Relaxed structures from a DFT study of these cases:
- a 2-atom Au cluster on bare ZrN(100)
- a single Au adatom on bare ZrN(100)
- a 3-atom Au cluster on bare ZrN(100)
- a 4-atom Au cluster on bare ZrN(100)
- a 5-atom Au cluster on bare ZrN(100)
- a 6-atom Au cluster on bare ZrN(100)

They can include metastable forms and reference structures, such as a clean host or a free molecule. Learned potentials proposed many of the starting structures, and made any amorphous part.

A slab (AuN52Zr52), relaxed in r2SCAN+rVV10 with the first 52 atoms held:
105
Lattice="11.6696 0 0 0 11.6696 0 0 0 25.4" pbc="T T F"
N 0 0 2
Zr 2.244 0.449 2
N 4.488 0.898 2
Zr 6.732 1.346 2
N 8.977 1.795 2
Zr 11.221 2.244 2
N 1.795 2.693 2
Zr 4.04 3.142 2
N 6.284 3.591 2
Zr 8.528 4.04 2
N 10.772 4.488 2
Zr 1.346 4.937 2
N 3.591 5.386 2
Zr 5.835 5.835 2
N 8.079 6.284 2
Zr 10.323 6.732 2
N 0.898 7.181 2
Zr 3.142 7.63 2
N 5.386 8.079 2
Zr 7.63 8.528 2
N 9.874 8.977 2
Zr 0.449 9.425 2
N 2.693 9.874 2
Zr 4.937 10.323 2
N 7.181 10.772 2
Zr 9.425 11.221 2
Zr 0 0 4.289
N 2.244 0.449 4.289
Zr 4.488 0.898 4.289
N 6.732 1.346 4.289
Zr 8.977 1.795 4.289
N 11.221 2.244 4.289
Zr 1.795 2.693 4.289
N 4.04 3.142 4.289
Zr 6.284 3.591 4.289
N 8.528 4.04 4.289
Zr 10.772 4.488 4.289
N 1.346 4.937 4.289
Zr 3.591 5.386 4.289
N 5.835 5.835 4.289
Zr 8.079 6.284 4.289
N 10.323 6.732 4.289
Zr 0.898 7.181 4.289
N 3.142 7.63 4.289
Zr 5.386 8.079 4.289
N 7.63 8.528 4.289
Zr 9.874 8.977 4.289
N 0.449 9.425 4.289
Zr 2.693 9.874 4.289
N 4.937 10.323 4.289
Zr 7.181 10.772 4.289
N 9.425 11.221 4.289
Zr 2.232 0.455 6.559
N 4.482 0.894 6.614
Zr 6.732 1.347 6.576
N 8.983 1.799 6.614
Zr 11.233 2.238 6.559
Zr 4.029 3.138 6.586
N 6.277 3.588 6.603
Zr 8.523 4.042 6.582
N 10.771 4.484 6.614
Zr 1.347 4.927 6.586
N 3.588 5.38 6.609
Zr 5.831 5.833 6.585
N 8.08 6.286 6.604
Zr 10.326 6.741 6.581
N 0.898 7.181 6.605
Zr 3.139 7.622 6.581
N 5.385 8.077 6.604
Zr 7.634 8.53 6.584
N 9.877 8.982 6.609
Zr 0.448 9.436 6.586
N 2.694 9.878 6.614
Zr 4.942 10.32 6.582
N 7.188 10.774 6.603
Zr 9.436 11.225 6.586
N 0.004 0.004 6.661
N 1.792 2.688 6.661
N 2.292 0.416 8.783
Zr 4.498 0.893 8.777
Zr 8.966 1.8 8.777
N 11.173 2.277 8.784
Zr 6.28 3.592 8.776
Zr 10.764 4.498 8.778
Zr 3.586 5.381 8.784
Zr 8.077 6.288 8.777
Zr 0.898 7.181 8.776
Zr 5.388 8.075 8.777
Zr 9.879 8.982 8.784
Zr 2.7 9.864 8.778
Zr 7.184 10.771 8.776
Zr 0.01 0.015 8.895
N 6.732 1.347 8.923
Zr 1.785 2.678 8.895
N 4.03 3.13 8.923
N 8.525 4.042 8.925
N 1.338 4.926 8.924
N 5.833 5.832 8.928
N 10.322 6.738 8.927
N 3.143 7.624 8.927
N 7.632 8.53 8.928
N 0.457 9.436 8.923
N 4.939 10.32 8.925
N 9.435 11.233 8.923
Au 0.898 1.343 11.322

A slab (AuN52Zr52), relaxed in r2SCAN+rVV10 with the first 52 atoms held:
105
Lattice="11.6696 0 0 0 11.6696 0 0 0 25.4" pbc="T T F"
N 0 0 2
Zr 2.244 0.449 2
N 4.488 0.898 2
Zr 6.732 1.346 2
N 8.977 1.795 2
Zr 11.221 2.244 2
N 1.795 2.693 2
Zr 4.04 3.142 2
N 6.284 3.591 2
Zr 8.528 4.04 2
N 10.772 4.488 2
Zr 1.346 4.937 2
N 3.591 5.386 2
Zr 5.835 5.835 2
N 8.079 6.284 2
Zr 10.323 6.732 2
N 0.898 7.181 2
Zr 3.142 7.63 2
N 5.386 8.079 2
Zr 7.63 8.528 2
N 9.874 8.977 2
Zr 0.449 9.425 2
N 2.693 9.874 2
Zr 4.937 10.323 2
N 7.181 10.772 2
Zr 9.425 11.221 2
Zr 0 0 4.289
N 2.244 0.449 4.289
Zr 4.488 0.898 4.289
N 6.732 1.346 4.289
Zr 8.977 1.795 4.289
N 11.221 2.244 4.289
Zr 1.795 2.693 4.289
N 4.04 3.142 4.289
Zr 6.284 3.591 4.289
N 8.528 4.04 4.289
Zr 10.772 4.488 4.289
N 1.346 4.937 4.289
Zr 3.591 5.386 4.289
N 5.835 5.835 4.289
Zr 8.079 6.284 4.289
N 10.323 6.732 4.289
Zr 0.898 7.181 4.289
N 3.142 7.63 4.289
Zr 5.386 8.079 4.289
N 7.63 8.528 4.289
Zr 9.874 8.977 4.289
N 0.449 9.425 4.289
Zr 2.693 9.874 4.289
N 4.937 10.323 4.289
Zr 7.181 10.772 4.289
N 9.425 11.221 4.289
Zr 2.244 0.449 6.583
N 4.489 0.899 6.604
Zr 6.733 1.349 6.582
N 8.975 1.804 6.611
Zr 11.219 2.244 6.584
N 1.794 2.694 6.604
Zr 4.039 3.143 6.584
N 6.285 3.595 6.62
Zr 8.523 4.058 6.572
N 10.768 4.49 6.62
Zr 1.344 4.938 6.582
N 3.6 5.388 6.61
Zr 5.853 5.839 6.573
N 8.079 6.284 6.644
Zr 10.305 6.728 6.572
N 0.889 7.179 6.611
Zr 3.145 7.629 6.582
N 5.39 8.078 6.62
Zr 7.635 8.51 6.573
N 9.873 8.973 6.62
Zr 0.449 9.424 6.584
N 2.695 9.873 6.604
Zr 4.939 10.323 6.584
N 7.183 10.763 6.61
Zr 9.424 11.218 6.582
N -0.001 11.668 6.604
Zr -0.001 -0.001 8.778
Zr 4.489 0.898 8.778
Zr 8.977 1.789 8.776
Zr 1.795 2.694 8.778
Zr 6.284 3.591 8.79
Zr 10.771 4.489 8.791
Zr 3.584 5.386 8.776
Zr 0.904 7.182 8.776
Zr 5.386 8.079 8.79
Zr 9.874 8.976 8.79
Zr 2.693 9.874 8.778
Zr 7.181 10.778 8.776
N 2.244 0.449 8.924
N 6.733 1.351 8.925
N 11.218 2.244 8.925
N 4.04 3.145 8.926
N 8.531 4.026 8.857
N 1.342 4.938 8.925
N 5.822 5.832 8.859
N 10.336 6.735 8.858
N 3.146 7.629 8.925
N 7.627 8.54 8.859
N 0.449 9.422 8.926
N 4.94 10.323 8.926
N 9.425 11.217 8.925
Zr 8.079 6.284 8.956
Au 8.086 6.277 11.613

A slab (AuN52Zr52), relaxed in RPBE with the first 52 atoms held:
105
Lattice="11.6696 0 0 0 11.6696 0 0 0 25.4" pbc="T T F"
N 0 0 2
Zr 2.244 0.449 2
N 4.488 0.898 2
Zr 6.732 1.346 2
N 8.977 1.795 2
Zr 11.221 2.244 2
N 1.795 2.693 2
Zr 4.04 3.142 2
N 6.284 3.591 2
Zr 8.528 4.04 2
N 10.772 4.488 2
Zr 1.346 4.937 2
N 3.591 5.386 2
Zr 5.835 5.835 2
N 8.079 6.284 2
Zr 10.323 6.732 2
N 0.898 7.181 2
Zr 3.142 7.63 2
N 5.386 8.079 2
Zr 7.63 8.528 2
N 9.874 8.977 2
Zr 0.449 9.425 2
N 2.693 9.874 2
Zr 4.937 10.323 2
N 7.181 10.772 2
Zr 9.425 11.221 2
Zr 0 0 4.289
N 2.244 0.449 4.289
Zr 4.488 0.898 4.289
N 6.732 1.346 4.289
Zr 8.977 1.795 4.289
N 11.221 2.244 4.289
Zr 1.795 2.693 4.289
N 4.04 3.142 4.289
Zr 6.284 3.591 4.289
N 8.528 4.04 4.289
Zr 10.772 4.488 4.289
N 1.346 4.937 4.289
Zr 3.591 5.386 4.289
N 5.835 5.835 4.289
Zr 8.079 6.284 4.289
N 10.323 6.732 4.289
Zr 0.898 7.181 4.289
N 3.142 7.63 4.289
Zr 5.386 8.079 4.289
N 7.63 8.528 4.289
Zr 9.874 8.977 4.289
N 0.449 9.425 4.289
Zr 2.693 9.874 4.289
N 4.937 10.323 4.289
Zr 7.181 10.772 4.289
N 9.425 11.221 4.289
Zr 2.234 0.455 6.6
N 4.482 0.895 6.643
Zr 6.732 1.347 6.615
N 8.982 1.798 6.643
Zr 11.231 2.238 6.6
Zr 4.029 3.139 6.628
N 6.278 3.589 6.635
Zr 8.524 4.042 6.622
N 10.771 4.485 6.644
Zr 1.348 4.927 6.628
N 3.588 5.381 6.641
Zr 5.831 5.833 6.624
N 8.079 6.286 6.636
Zr 10.326 6.74 6.621
N 0.898 7.181 6.636
Zr 3.139 7.622 6.621
N 5.386 8.077 6.636
Zr 7.634 8.53 6.624
N 9.877 8.982 6.641
Zr 0.448 9.435 6.628
N 2.694 9.878 6.644
Zr 4.941 10.321 6.623
N 7.187 10.774 6.635
Zr 9.436 11.224 6.628
N 0.004 0.004 6.691
N 1.791 2.688 6.691
Zr 4.498 0.893 8.833
Zr 8.966 1.8 8.833
Zr 6.281 3.591 8.834
Zr 10.764 4.499 8.833
Zr 3.586 5.38 8.843
Zr 8.077 6.287 8.835
Zr 0.898 7.181 8.834
Zr 5.388 8.075 8.835
Zr 9.879 8.982 8.843
Zr 2.701 9.864 8.833
Zr 7.184 10.771 8.834
N 2.286 0.421 8.861
N 11.18 2.272 8.861
Zr 0.012 0.017 8.959
N 6.732 1.347 9.001
Zr 1.783 2.676 8.959
N 4.032 3.131 9.004
N 8.525 4.042 9.002
N 1.339 4.928 9.004
N 5.833 5.832 9.006
N 10.322 6.739 9.004
N 3.143 7.624 9.004
N 7.632 8.53 9.006
N 0.457 9.435 9.004
N 4.94 10.32 9.002
N 9.434 11.232 9.004
Au 0.899 1.341 11.511

A slab (AuN52Zr52), relaxed in PBEsol with the first 52 atoms held:
105
Lattice="11.6696 0 0 0 11.6696 0 0 0 25.4" pbc="T T F"
N 0 0 2
Zr 2.244 0.449 2
N 4.488 0.898 2
Zr 6.732 1.346 2
N 8.977 1.795 2
Zr 11.221 2.244 2
N 1.795 2.693 2
Zr 4.04 3.142 2
N 6.284 3.591 2
Zr 8.528 4.04 2
N 10.772 4.488 2
Zr 1.346 4.937 2
N 3.591 5.386 2
Zr 5.835 5.835 2
N 8.079 6.284 2
Zr 10.323 6.732 2
N 0.898 7.181 2
Zr 3.142 7.63 2
N 5.386 8.079 2
Zr 7.63 8.528 2
N 9.874 8.977 2
Zr 0.449 9.425 2
N 2.693 9.874 2
Zr 4.937 10.323 2
N 7.181 10.772 2
Zr 9.425 11.221 2
Zr 0 0 4.289
N 2.244 0.449 4.289
Zr 4.488 0.898 4.289
N 6.732 1.346 4.289
Zr 8.977 1.795 4.289
N 11.221 2.244 4.289
Zr 1.795 2.693 4.289
N 4.04 3.142 4.289
Zr 6.284 3.591 4.289
N 8.528 4.04 4.289
Zr 10.772 4.488 4.289
N 1.346 4.937 4.289
Zr 3.591 5.386 4.289
N 5.835 5.835 4.289
Zr 8.079 6.284 4.289
N 10.323 6.732 4.289
Zr 0.898 7.181 4.289
N 3.142 7.63 4.289
Zr 5.386 8.079 4.289
N 7.63 8.528 4.289
Zr 9.874 8.977 4.289
N 0.449 9.425 4.289
Zr 2.693 9.874 4.289
N 4.937 10.323 4.289
Zr 7.181 10.772 4.289
N 9.425 11.221 4.289
Zr 2.233 0.455 6.539
Zr 11.232 2.238 6.54
N 0.004 0.004 6.627
N 4.483 0.895 6.586
Zr 6.732 1.347 6.552
N 8.982 1.798 6.586
N 1.792 2.688 6.627
Zr 4.029 3.138 6.562
N 6.278 3.589 6.578
Zr 8.523 4.042 6.557
N 10.771 4.485 6.587
Zr 1.348 4.927 6.562
N 3.588 5.381 6.583
Zr 5.831 5.833 6.559
N 8.08 6.285 6.578
Zr 10.326 6.741 6.556
N 0.898 7.181 6.58
Zr 3.139 7.622 6.556
N 5.385 8.077 6.578
Zr 7.634 8.529 6.559
N 9.877 8.982 6.583
Zr 0.448 9.435 6.562
N 2.694 9.877 6.587
Zr 4.942 10.321 6.557
N 7.187 10.774 6.578
Zr 9.436 11.225 6.563
Zr 4.497 0.893 8.731
Zr 8.968 1.8 8.731
Zr 6.281 3.592 8.73
Zr 10.764 4.498 8.732
Zr 3.586 5.381 8.738
Zr 8.077 6.288 8.731
Zr 0.898 7.181 8.73
Zr 5.388 8.075 8.731
Zr 9.879 8.982 8.738
Zr 2.7 9.865 8.732
Zr 7.184 10.771 8.73
Zr 0.01 0.014 8.84
N 2.296 0.413 8.755
N 11.169 2.28 8.756
Zr 1.785 2.679 8.84
N 6.732 1.347 8.877
N 4.033 3.132 8.879
N 8.524 4.043 8.878
N 1.339 4.929 8.879
N 5.833 5.832 8.882
N 10.322 6.739 8.88
N 3.143 7.624 8.88
N 7.632 8.53 8.881
N 0.456 9.433 8.879
N 4.941 10.319 8.878
N 9.432 11.231 8.879
Au 0.894 1.348 11.245

A slab (Au2N52Zr52), relaxed in r2SCAN+rVV10 with the first 52 atoms held:
106
Lattice="11.6696 0 0 0 11.6696 0 0 0 25.4" pbc="T T F"
N 0 0 2
Zr 2.244 0.449 2
N 4.488 0.898 2
Zr 6.732 1.346 2
N 8.977 1.795 2
Zr 11.221 2.244 2
N 1.795 2.693 2
Zr 4.04 3.142 2
N 6.284 3.591 2
Zr 8.528 4.04 2
N 10.772 4.488 2
Zr 1.346 4.937 2
N 3.591 5.386 2
Zr 5.835 5.835 2
N 8.079 6.284 2
Zr 10.323 6.732 2
N 0.898 7.181 2
Zr 3.142 7.63 2
N 5.386 8.079 2
Zr 7.63 8.528 2
N 9.874 8.977 2
Zr 0.449 9.425 2
N 2.693 9.874 2
Zr 4.937 10.323 2
N 7.181 10.772 2
Zr 9.425 11.221 2
Zr 0 0 4.289
N 2.244 0.449 4.289
Zr 4.488 0.898 4.289
N 6.732 1.346 4.289
Zr 8.977 1.795 4.289
N 11.221 2.244 4.289
Zr 1.795 2.693 4.289
N 4.04 3.142 4.289
Zr 6.284 3.591 4.289
N 8.528 4.04 4.289
Zr 10.772 4.488 4.289
N 1.346 4.937 4.289
Zr 3.591 5.386 4.289
N 5.835 5.835 4.289
Zr 8.079 6.284 4.289
N 10.323 6.732 4.289
Zr 0.898 7.181 4.289
N 3.142 7.63 4.289
Zr 5.386 8.079 4.289
N 7.63 8.528 4.289
Zr 9.874 8.977 4.289
N 0.449 9.425 4.289
Zr 2.693 9.874 4.289
N 4.937 10.323 4.289
Zr 7.181 10.772 4.289
N 9.425 11.221 4.289
Zr 4.04 3.142 6.55
N 0.011 0.008 6.609
Zr 2.255 0.464 6.59
Zr 6.724 1.352 6.556
N 8.974 1.793 6.615
Zr 11.232 2.247 6.578
Zr 8.517 4.036 6.578
N 10.774 4.49 6.615
Zr 1.355 4.932 6.556
Zr 5.825 5.819 6.59
N 8.069 6.275 6.609
Zr 10.312 6.734 6.586
N 0.897 7.178 6.615
Zr 3.146 7.629 6.585
N 5.384 8.072 6.611
Zr 7.624 8.517 6.584
N 9.874 8.977 6.602
Zr 0.455 9.436 6.583
N 2.695 9.882 6.611
Zr 4.933 10.324 6.585
N 7.182 10.775 6.615
Zr 9.436 11.219 6.586
N 4.496 0.901 6.668
N 1.8 2.701 6.668
N 6.279 3.583 6.668
N 3.583 5.383 6.668
N 4.039 3.142 8.694
Zr 0.007 0.003 8.784
N 6.784 1.312 8.774
Zr 8.989 1.788 8.777
Zr 10.76 4.495 8.778
N 1.295 4.971 8.773
Zr 8.072 6.281 8.784
Zr 0.887 7.196 8.78
Zr 5.382 8.074 8.784
Zr 9.874 8.977 8.778
Zr 2.697 9.879 8.784
Zr 7.192 10.757 8.78
N 2.262 0.471 8.921
Zr 4.51 0.907 8.904
N 11.234 2.258 8.918
Zr 1.801 2.718 8.904
Zr 6.279 3.566 8.904
N 8.514 4.026 8.918
Zr 3.569 5.377 8.903
N 5.817 5.813 8.921
N 10.319 6.731 8.927
N 3.134 7.62 8.923
N 7.628 8.52 8.928
N 0.451 9.433 8.928
N 4.945 10.333 8.923
N 9.43 11.222 8.927
Au 5.235 2.34 11.319
Au 2.838 3.947 11.319

A slab (Au2N52Zr52), relaxed in r2SCAN+rVV10 with the first 52 atoms held:
106
Lattice="11.6696 0 0 0 11.6696 0 0 0 25.4" pbc="T T F"
N 0 0 2
Zr 2.244 0.449 2
N 4.488 0.898 2
Zr 6.732 1.346 2
N 8.977 1.795 2
Zr 11.221 2.244 2
N 1.795 2.693 2
Zr 4.04 3.142 2
N 6.284 3.591 2
Zr 8.528 4.04 2
N 10.772 4.488 2
Zr 1.346 4.937 2
N 3.591 5.386 2
Zr 5.835 5.835 2
N 8.079 6.284 2
Zr 10.323 6.732 2
N 0.898 7.181 2
Zr 3.142 7.63 2
N 5.386 8.079 2
Zr 7.63 8.528 2
N 9.874 8.977 2
Zr 0.449 9.425 2
N 2.693 9.874 2
Zr 4.937 10.323 2
N 7.181 10.772 2
Zr 9.425 11.221 2
Zr 0 0 4.289
N 2.244 0.449 4.289
Zr 4.488 0.898 4.289
N 6.732 1.346 4.289
Zr 8.977 1.795 4.289
N 11.221 2.244 4.289
Zr 1.795 2.693 4.289
N 4.04 3.142 4.289
Zr 6.284 3.591 4.289
N 8.528 4.04 4.289
Zr 10.772 4.488 4.289
N 1.346 4.937 4.289
Zr 3.591 5.386 4.289
N 5.835 5.835 4.289
Zr 8.079 6.284 4.289
N 10.323 6.732 4.289
Zr 0.898 7.181 4.289
N 3.142 7.63 4.289
Zr 5.386 8.079 4.289
N 7.63 8.528 4.289
Zr 9.874 8.977 4.289
N 0.449 9.425 4.289
Zr 2.693 9.874 4.289
N 4.937 10.323 4.289
Zr 7.181 10.772 4.289
N 9.425 11.221 4.289
N 0.007 0.002 6.623
Zr 2.256 0.452 6.56
Zr 6.715 1.343 6.594
N 8.975 1.794 6.607
Zr 11.231 2.247 6.583
Zr 4.027 3.123 6.561
N 6.275 3.587 6.617
Zr 8.532 4.036 6.58
N 10.777 4.488 6.61
Zr 1.352 4.931 6.577
N 3.593 5.38 6.625
Zr 5.835 5.834 6.584
N 8.08 6.281 6.604
Zr 10.325 6.732 6.584
N 0.902 7.18 6.612
Zr 3.14 7.64 6.574
N 5.384 8.088 6.621
Zr 7.633 8.529 6.585
N 9.881 8.981 6.606
Zr 0.462 9.428 6.582
Zr 4.918 10.333 6.562
N 7.17 10.77 6.617
Zr 9.424 11.224 6.577
N 4.482 0.896 6.706
N 1.797 2.689 6.661
N 2.694 9.879 6.66
N 2.201 0.44 8.743
Zr 11.666 0 8.789
Zr 8.979 1.796 8.778
N 4.076 3.167 8.772
Zr 6.289 3.59 8.783
Zr 10.769 4.49 8.785
Zr 3.596 5.393 8.789
Zr 8.082 6.284 8.779
Zr 0.897 7.18 8.784
Zr 5.395 8.073 8.789
Zr 9.874 8.976 8.778
N 4.98 10.315 8.773
Zr 7.185 10.776 8.783
N 6.705 1.341 8.935
N 11.225 2.244 8.916
Zr 1.789 2.71 8.918
N 8.53 4.037 8.925
N 1.352 4.937 8.904
N 5.835 5.83 8.928
N 10.326 6.735 8.928
N 3.146 7.631 8.903
N 7.629 8.531 8.927
N 0.454 9.429 8.913
Zr 2.695 9.857 8.918
N 9.424 11.222 8.923
Zr 4.438 0.887 8.98
Au 2.912 2.021 11.363
Au 3.463 10.921 11.364

A slab (Au2N52Zr52), relaxed in r2SCAN+rVV10 with the first 52 atoms held:
106
Lattice="11.6696 0 0 0 11.6696 0 0 0 25.4" pbc="T T F"
N 0 0 2
Zr 2.244 0.449 2
N 4.488 0.898 2
Zr 6.732 1.346 2
N 8.977 1.795 2
Zr 11.221 2.244 2
N 1.795 2.693 2
Zr 4.04 3.142 2
N 6.284 3.591 2
Zr 8.528 4.04 2
N 10.772 4.488 2
Zr 1.346 4.937 2
N 3.591 5.386 2
Zr 5.835 5.835 2
N 8.079 6.284 2
Zr 10.323 6.732 2
N 0.898 7.181 2
Zr 3.142 7.63 2
N 5.386 8.079 2
Zr 7.63 8.528 2
N 9.874 8.977 2
Zr 0.449 9.425 2
N 2.693 9.874 2
Zr 4.937 10.323 2
N 7.181 10.772 2
Zr 9.425 11.221 2
Zr 0 0 4.289
N 2.244 0.449 4.289
Zr 4.488 0.898 4.289
N 6.732 1.346 4.289
Zr 8.977 1.795 4.289
N 11.221 2.244 4.289
Zr 1.795 2.693 4.289
N 4.04 3.142 4.289
Zr 6.284 3.591 4.289
N 8.528 4.04 4.289
Zr 10.772 4.488 4.289
N 1.346 4.937 4.289
Zr 3.591 5.386 4.289
N 5.835 5.835 4.289
Zr 8.079 6.284 4.289
N 10.323 6.732 4.289
Zr 0.898 7.181 4.289
N 3.142 7.63 4.289
Zr 5.386 8.079 4.289
N 7.63 8.528 4.289
Zr 9.874 8.977 4.289
N 0.449 9.425 4.289
Zr 2.693 9.874 4.289
N 4.937 10.323 4.289
Zr 7.181 10.772 4.289
N 9.425 11.221 4.289
Zr 2.243 0.449 6.581
N 4.489 0.899 6.601
Zr 6.735 1.347 6.578
N 8.979 1.791 6.633
Zr 11.221 2.242 6.578
N 1.794 2.694 6.604
Zr 4.038 3.143 6.578
N 6.283 3.59 6.604
Zr 8.527 4.039 6.581
N 10.773 4.487 6.601
Zr 1.348 4.939 6.578
N 3.591 5.386 6.602
Zr 5.834 5.834 6.579
N 8.078 6.284 6.601
Zr 10.324 6.734 6.581
N 0.899 7.182 6.604
Zr 3.143 7.629 6.579
N 5.387 8.078 6.604
Zr 7.63 8.53 6.578
N 9.872 8.982 6.632
Zr 0.447 9.425 6.578
N 2.692 9.873 6.601
Zr 4.938 10.323 6.581
N 7.186 10.774 6.632
Zr 9.426 11.221 6.569
N 11.665 11.667 6.633
Zr 0.061 0.008 8.813
Zr 4.476 0.902 8.776
Zr 8.969 1.856 8.813
Zr 1.797 2.701 8.777
Zr 6.275 3.592 8.777
Zr 10.777 4.5 8.776
Zr 3.591 5.386 8.777
Zr 8.075 6.271 8.776
Zr 0.906 7.18 8.777
Zr 5.385 8.071 8.777
Zr 9.882 8.917 8.811
Zr 2.705 9.87 8.776
Zr 7.122 10.764 8.812
N 9.424 11.217 8.794
N 2.24 0.451 8.935
N 6.724 1.352 8.893
N 11.226 2.253 8.893
N 4.04 3.147 8.923
N 8.526 4.036 8.935
N 1.352 4.936 8.923
N 5.829 5.836 8.923
N 10.325 6.736 8.935
N 3.141 7.625 8.923
N 7.625 8.52 8.894
N 0.457 9.42 8.893
N 4.94 10.321 8.935
Au 9.435 11.239 10.865
Au 9.448 11.265 13.346

A slab (Au2N52Zr52), relaxed in RPBE with the first 52 atoms held:
106
Lattice="11.6696 0 0 0 11.6696 0 0 0 25.4" pbc="T T F"
N 0 0 2
Zr 2.244 0.449 2
N 4.488 0.898 2
Zr 6.732 1.346 2
N 8.977 1.795 2
Zr 11.221 2.244 2
N 1.795 2.693 2
Zr 4.04 3.142 2
N 6.284 3.591 2
Zr 8.528 4.04 2
N 10.772 4.488 2
Zr 1.346 4.937 2
N 3.591 5.386 2
Zr 5.835 5.835 2
N 8.079 6.284 2
Zr 10.323 6.732 2
N 0.898 7.181 2
Zr 3.142 7.63 2
N 5.386 8.079 2
Zr 7.63 8.528 2
N 9.874 8.977 2
Zr 0.449 9.425 2
N 2.693 9.874 2
Zr 4.937 10.323 2
N 7.181 10.772 2
Zr 9.425 11.221 2
Zr 0 0 4.289
N 2.244 0.449 4.289
Zr 4.488 0.898 4.289
N 6.732 1.346 4.289
Zr 8.977 1.795 4.289
N 11.221 2.244 4.289
Zr 1.795 2.693 4.289
N 4.04 3.142 4.289
Zr 6.284 3.591 4.289
N 8.528 4.04 4.289
Zr 10.772 4.488 4.289
N 1.346 4.937 4.289
Zr 3.591 5.386 4.289
N 5.835 5.835 4.289
Zr 8.079 6.284 4.289
N 10.323 6.732 4.289
Zr 0.898 7.181 4.289
N 3.142 7.63 4.289
Zr 5.386 8.079 4.289
N 7.63 8.528 4.289
Zr 9.874 8.977 4.289
N 0.449 9.425 4.289
Zr 2.693 9.874 4.289
N 4.937 10.323 4.289
Zr 7.181 10.772 4.289
N 9.425 11.221 4.289
N 0.01 0.007 6.64
Zr 2.255 0.463 6.633
Zr 6.725 1.35 6.596
N 8.975 1.794 6.642
Zr 11.232 2.247 6.619
Zr 4.04 3.142 6.595
Zr 8.516 4.036 6.619
N 10.774 4.49 6.642
Zr 1.354 4.934 6.596
Zr 5.824 5.821 6.633
N 8.069 6.276 6.64
Zr 10.314 6.734 6.625
N 0.896 7.179 6.644
Zr 3.145 7.627 6.625
N 5.384 8.073 6.641
Zr 7.624 8.518 6.623
N 9.874 8.977 6.635
Zr 0.455 9.435 6.623
N 2.695 9.88 6.641
Zr 4.934 10.326 6.626
N 7.183 10.774 6.644
Zr 9.435 11.219 6.625
N 4.495 0.902 6.698
N 1.801 2.701 6.698
N 6.277 3.583 6.698
N 3.584 5.381 6.698
Zr 0.008 0.004 8.842
N 6.782 1.313 8.843
Zr 8.99 1.789 8.831
N 4.039 3.143 8.778
Zr 10.759 4.495 8.831
N 1.298 4.97 8.843
Zr 8.071 6.279 8.842
Zr 0.886 7.196 8.835
Zr 5.382 8.073 8.842
Zr 9.874 8.976 8.836
Zr 2.697 9.88 8.842
Zr 7.193 10.757 8.834
N 2.26 0.47 9.006
Zr 4.512 0.905 8.965
N 11.232 2.257 8.999
Zr 1.798 2.719 8.964
Zr 6.281 3.564 8.964
N 8.516 4.026 8.999
Zr 3.567 5.379 8.965
N 5.818 5.814 9.006
N 10.318 6.731 9.005
N 3.134 7.624 9.003
N 7.628 8.519 9.006
N 0.451 9.434 9.006
N 4.946 10.33 9.004
N 9.43 11.222 9.004
Au 5.329 2.273 11.485
Au 2.742 4.009 11.487

A slab (Au2N52Zr52), relaxed in PBEsol with the first 52 atoms held:
106
Lattice="11.6696 0 0 0 11.6696 0 0 0 25.4" pbc="T T F"
N 0 0 2
Zr 2.244 0.449 2
N 4.488 0.898 2
Zr 6.732 1.346 2
N 8.977 1.795 2
Zr 11.221 2.244 2
N 1.795 2.693 2
Zr 4.04 3.142 2
N 6.284 3.591 2
Zr 8.528 4.04 2
N 10.772 4.488 2
Zr 1.346 4.937 2
N 3.591 5.386 2
Zr 5.835 5.835 2
N 8.079 6.284 2
Zr 10.323 6.732 2
N 0.898 7.181 2
Zr 3.142 7.63 2
N 5.386 8.079 2
Zr 7.63 8.528 2
N 9.874 8.977 2
Zr 0.449 9.425 2
N 2.693 9.874 2
Zr 4.937 10.323 2
N 7.181 10.772 2
Zr 9.425 11.221 2
Zr 0 0 4.289
N 2.244 0.449 4.289
Zr 4.488 0.898 4.289
N 6.732 1.346 4.289
Zr 8.977 1.795 4.289
N 11.221 2.244 4.289
Zr 1.795 2.693 4.289
N 4.04 3.142 4.289
Zr 6.284 3.591 4.289
N 8.528 4.04 4.289
Zr 10.772 4.488 4.289
N 1.346 4.937 4.289
Zr 3.591 5.386 4.289
N 5.835 5.835 4.289
Zr 8.079 6.284 4.289
N 10.323 6.732 4.289
Zr 0.898 7.181 4.289
N 3.142 7.63 4.289
Zr 5.386 8.079 4.289
N 7.63 8.528 4.289
Zr 9.874 8.977 4.289
N 0.449 9.425 4.289
Zr 2.693 9.874 4.289
N 4.937 10.323 4.289
Zr 7.181 10.772 4.289
N 9.425 11.221 4.289
Zr 6.725 1.351 6.538
Zr 4.04 3.142 6.53
Zr 1.355 4.933 6.538
N 0.009 0.007 6.582
Zr 2.254 0.464 6.567
N 4.495 0.902 6.633
N 8.976 1.794 6.585
Zr 11.232 2.247 6.556
N 1.801 2.701 6.633
N 6.278 3.583 6.633
Zr 8.517 4.036 6.556
N 10.773 4.49 6.585
N 3.584 5.382 6.634
Zr 5.825 5.82 6.567
N 8.07 6.277 6.582
Zr 10.314 6.734 6.56
N 0.897 7.18 6.586
Zr 3.146 7.628 6.561
N 5.384 8.073 6.583
Zr 7.625 8.518 6.558
N 9.874 8.977 6.577
Zr 0.454 9.435 6.558
N 2.695 9.88 6.583
Zr 4.933 10.325 6.561
N 7.182 10.774 6.586
Zr 9.435 11.219 6.56
Zr 0.007 0.004 8.737
Zr 8.987 1.789 8.73
N 4.039 3.142 8.665
Zr 10.761 4.495 8.73
Zr 8.072 6.28 8.737
Zr 0.887 7.194 8.732
Zr 5.382 8.074 8.737
Zr 9.874 8.977 8.732
Zr 2.697 9.879 8.737
Zr 7.191 10.759 8.732
Zr 4.508 0.905 8.847
N 6.789 1.308 8.751
Zr 1.8 2.716 8.846
Zr 6.279 3.568 8.846
N 1.29 4.975 8.751
Zr 3.571 5.378 8.846
N 2.258 0.466 8.879
N 11.231 2.256 8.876
N 8.518 4.028 8.876
N 5.821 5.818 8.879
N 10.318 6.733 8.882
N 3.135 7.625 8.881
N 7.628 8.519 8.882
N 0.451 9.434 8.882
N 4.944 10.328 8.881
N 9.431 11.221 8.882
Au 5.222 2.351 11.244
Au 2.859 3.933 11.245
